Relaxed surfaces of Cu2CdGe3S8 (P-4)

Miller indices refer to the conventional cell with roughly a = 5.3 Å, c = 10.3 Å. A slab's termination, or an adsorbate's site, needn't be the most stable one. Unless it was free, the lattice is the bulk crystal's, which may come from another functional.

A (112) slab (4 Cd, 8 Cu, 12 Ge and 32 S atoms), relaxed in r2SCAN with the first 19 atoms held:
56
Lattice="7.4395 0 0 0 13.0631 0 0 0 26.5861" pbc="T T F"
Cd 3.72 0.176 11.139
Ge 3.72 6.708 11.139
Ge 5.58 9.916 11.099
Ge 5.58 3.5 11.179
Cu 1.86 3.588 11.24
S 0.04 6.66 13.305
S 1.985 9.818 13.331
S 5.455 9.853 13.281
S 3.68 6.601 13.39
S 0.031 0.474 13.456
S 1.912 3.586 13.55
S 5.528 3.631 13.484
S 3.689 0.332 13.661
Cu 5.58 7.71 14.096
Ge 1.86 1.382 14.237
Ge 0 4.59 14.197
Ge 1.86 7.797 14.156
Cd 0 11.121 14.197
Cu 5.58 1.469 14.297
S 1.728 0.941 7.044
S 3.282 10.915 7.062
S 3.7 4.954 7.192
S 7.387 10.886 7.267
S 0.013 4.974 7.371
S 5.551 8.188 7.361
S 1.989 7.985 7.465
Cu 5.232 10.695 7.967
Ge 1.942 5.838 8.058
Cu 5.466 5.991 8.06
Ge 0.052 8.818 8.117
Ge 1.782 12.116 8.13
Cd 0.468 2.651 8.181
S 5.538 11.822 10.048
S 3.736 8.797 10.307
S 1.624 12.08 10.336
S 3.756 2.596 10.37
S 1.84 5.753 10.402
S 7.434 8.749 10.409
S 5.629 5.714 10.496
S 7.403 2.428 10.617
Cu 1.864 9.922 11.037
S 3.781 4.526 16.297
S 7.378 4.538 16.425
S 5.827 7.704 16.375
S 1.744 7.856 16.357
S 1.785 1.59 16.478
Cu 1.899 5.637 16.58
S 5.588 1.573 16.657
Cd 3.884 9.092 16.725
S 7.226 11.257 16.823
Cu 1.658 12.463 16.862
Ge 5.441 12.509 16.861
Ge 5.477 5.678 17.317
S 3.595 11.476 17.417
Ge 3.591 2.643 17.729
S 5.572 5.431 19.369
